Relaxed surfaces of MnTi2Cu2Cd2 (I4/mmm)

Miller indices refer to the conventional cell with roughly a = 3.0 Å, c = 24.2 Å. A slab's termination, or an adsorbate's site, needn't be the most stable one. Unless it was free, the lattice is the bulk crystal's, which may come from another functional.

A (001) slab (4 Cd, 4 Cu, 2 Mn and 4 Ti atoms), relaxed in r2SCAN:
14
Lattice="3.0516 0 0 0 3.0516 0 0 0 35.3023" pbc="T T F"
Cd 1.526 1.526 7.333
Cu 0 0 8.993
Ti 1.526 1.526 10.544
Mn 0 0 11.93
Ti 1.526 1.526 13.336
Cu 0 0 14.831
Cd 1.526 1.526 16.52
Cd 0 0 18.783
Cu 1.526 1.526 20.471
Ti 0 0 21.966
Mn 1.526 1.526 23.372
Ti 0 0 24.759
Cu 1.526 1.526 26.311
Cd 0 0 27.968
